Relaxed structures: Fm-3m Ir(100) on C2/m TaSb2(001)

10 cells of Ir(100) on 4 of TaSb2(001), with [011] along [110]; the film is strained by +3.2% and −0.7% in the plane and −0.8% along its normal. The learned potential PET-MAD placed the film on the substrate, for up to three pairs of terminations. DFT then relaxed up to 6 Å on each side of the interface, with the rest of the substrate held and the rest of the film rigid, and the same atoms of each slab alone.

The interface (Ir70Sb32Ta16), relaxed in r2SCAN+rVV10:
118
Lattice="-1.8359 5.1224 0 -12.8515 -5.1224 0 0 0 40.32" pbc="T T F"
Sb -12.85 0.469 7.256
Sb -9.178 0.469 7.256
Sb -5.506 0.469 7.256
Sb -1.835 0.469 7.256
Sb -12.851 -2.49 7.914
Sb -9.18 -2.49 7.914
Sb -7.344 2.632 7.914
Sb -3.672 2.632 7.914
Ta -11.014 -3.47 9.933
Ta -9.178 1.653 9.933
Ta -5.506 1.653 9.933
Ta -1.834 1.653 9.933
Sb -11.013 -0.55 10.447
Sb -7.342 -0.55 10.447
Sb -3.67 -0.55 10.447
Sb -1.834 4.572 10.447
Sb -12.851 -2.777 12.082
Sb -9.18 -2.777 12.082
Sb -7.344 2.345 12.082
Sb -3.672 2.345 12.082
Ta -12.851 0.152 12.642
Ta -9.18 0.152 12.642
Ta -5.508 0.152 12.642
Ta -1.836 0.152 12.642
Sb -11.016 -0.739 14.625
Sb -7.344 -0.739 14.625
Sb -3.672 -0.739 14.625
Sb -1.836 4.383 14.625
Sb -11.016 -3.483 15.124
Sb -9.18 1.639 15.124
Sb -5.508 1.639 15.124
Sb -1.836 1.639 15.124
Ta -12.863 -4.354 17.06
Ta -11.067 0.788 17.078
Ta -7.235 0.705 17.163
Ta -3.683 0.751 17.153
Sb -12.881 -1.417 17.509
Sb -9.264 -1.342 17.494
Sb -3.63 3.721 17.478
Sb -5.395 -1.507 17.69
Sb -10.992 -3.652 19.21
Sb -1.84 1.692 19.161
Sb -5.559 1.052 19.555
Ta -1.834 4.538 19.711
Sb -7.583 -2.922 19.847
Ta -11.291 -0.973 19.843
Ta -3.089 -0.911 19.925
Ta -8.286 -0.292 19.885
Ir -1.805 0.84 21.624
Ir -12.049 -3.203 21.678
Ir -9.504 -2.119 21.699
Ir -13.007 -0.668 21.782
Ir -4.443 -0.101 21.819
Ir -10.399 0.409 21.758
Ir -5.306 2.472 21.771
Ir -2.715 3.432 21.8
Ir -6.904 -1.1 21.888
Ir -7.817 1.423 21.866
Ir -10.338 -3.956 23.621
Ir -13.796 -2.456 23.608
Ir -11.231 -1.415 23.645
Ir -0.076 0.132 23.637
Ir -7.746 -2.908 23.692
Ir -5.152 -1.903 23.733
Ir -2.627 -0.894 23.652
Ir -8.682 -0.372 23.687
Ir -6.132 0.655 23.742
Ir -3.553 1.651 23.661
Ir -12.077 -3.2 25.542
Ir -12.992 -0.635 25.54
Ir -10.441 0.389 25.539
Ir -1.79 0.912 25.546
Ir -2.702 3.466 25.53
Ir -9.514 -2.176 25.553
Ir -6.935 -1.146 25.588
Ir -4.341 -0.118 25.587
Ir -7.875 1.419 25.586
Ir -5.254 2.441 25.581
Ir -12.898 -4.986 27.459
Ir -10.328 -3.962 27.459
Ir -7.758 -2.937 27.459
Ir -13.816 -2.425 27.459
Ir -5.187 -1.913 27.459
Ir -11.246 -1.4 27.459
Ir -2.617 -0.888 27.459
Ir -8.675 -0.376 27.459
Ir -6.105 0.649 27.459
Ir -3.535 1.673 27.459
Ir -12.071 -3.192 29.376
Ir -9.501 -2.168 29.376
Ir -6.93 -1.143 29.376
Ir -12.989 -0.631 29.376
Ir -4.36 -0.119 29.376
Ir -10.419 0.394 29.376
Ir -1.79 0.906 29.376
Ir -7.848 1.418 29.376
Ir -5.278 2.442 29.376
Ir -2.708 3.467 29.376
Ir -12.895 -4.988 31.29
Ir -10.325 -3.963 31.29
Ir -7.755 -2.939 31.29
Ir -13.813 -2.427 31.29
Ir -5.185 -1.914 31.29
Ir -11.243 -1.402 31.29
Ir -2.614 -0.89 31.29
Ir -8.673 -0.378 31.29
Ir -6.103 0.647 31.29
Ir -3.532 1.671 31.29
Ir -12.066 -3.196 33.09
Ir -9.496 -2.172 33.09
Ir -6.925 -1.147 33.09
Ir -12.984 -0.635 33.09
Ir -4.355 -0.123 33.09
Ir -10.414 0.39 33.09
Ir -1.785 0.902 33.09
Ir -7.843 1.414 33.09
Ir -5.273 2.439 33.09
Ir -2.703 3.463 33.09

The strained slab of Fm-3m Ir(100) alone (Ir70), relaxed in r2SCAN+rVV10:
70
Lattice="-1.8359 5.1224 0 -12.8515 -5.1224 0 0 0 25.6" pbc="T T F"
Ir -12.001 -3.248 7.196
Ir -9.431 -2.224 7.196
Ir -6.86 -1.199 7.196
Ir -12.919 -0.687 7.196
Ir -4.29 -0.175 7.196
Ir -10.349 0.337 7.196
Ir -1.72 0.849 7.196
Ir -7.778 1.362 7.196
Ir -5.208 2.386 7.196
Ir -2.638 3.411 7.196
Ir -12.827 -5.041 8.984
Ir -10.256 -4.017 8.985
Ir -7.686 -2.992 8.984
Ir -13.745 -2.48 8.984
Ir -5.116 -1.968 8.984
Ir -11.174 -1.456 8.984
Ir -2.545 -0.944 8.984
Ir -8.604 -0.431 8.984
Ir -6.034 0.593 8.984
Ir -3.463 1.618 8.984
Ir -12.001 -3.248 10.905
Ir -9.43 -2.224 10.905
Ir -6.86 -1.2 10.905
Ir -12.919 -0.687 10.905
Ir -4.29 -0.175 10.905
Ir -10.348 0.337 10.905
Ir -1.719 0.849 10.905
Ir -7.778 1.362 10.905
Ir -5.208 2.386 10.905
Ir -2.637 3.411 10.905
Ir -12.827 -5.041 12.799
Ir -10.257 -4.017 12.799
Ir -7.687 -2.992 12.799
Ir -13.745 -2.48 12.799
Ir -5.117 -1.968 12.799
Ir -11.175 -1.456 12.799
Ir -2.546 -0.943 12.799
Ir -8.605 -0.431 12.799
Ir -6.034 0.593 12.799
Ir -3.464 1.618 12.799
Ir -12 -3.247 14.715
Ir -9.43 -2.223 14.715
Ir -6.859 -1.198 14.715
Ir -12.918 -0.686 14.715
Ir -4.289 -0.174 14.715
Ir -10.348 0.338 14.715
Ir -1.719 0.851 14.715
Ir -7.777 1.363 14.715
Ir -5.207 2.387 14.715
Ir -2.637 3.412 14.715
Ir -12.825 -5.043 16.63
Ir -10.254 -4.019 16.63
Ir -7.684 -2.994 16.63
Ir -13.743 -2.482 16.63
Ir -5.114 -1.97 16.63
Ir -11.172 -1.457 16.63
Ir -2.543 -0.945 16.63
Ir -8.602 -0.433 16.63
Ir -6.032 0.591 16.63
Ir -3.462 1.616 16.63
Ir -11.995 -3.251 18.43
Ir -9.425 -2.227 18.43
Ir -6.855 -1.202 18.43
Ir -12.913 -0.69 18.43
Ir -4.284 -0.178 18.43
Ir -10.343 0.334 18.43
Ir -1.714 0.847 18.43
Ir -7.773 1.359 18.43
Ir -5.202 2.383 18.43
Ir -2.632 3.408 18.43
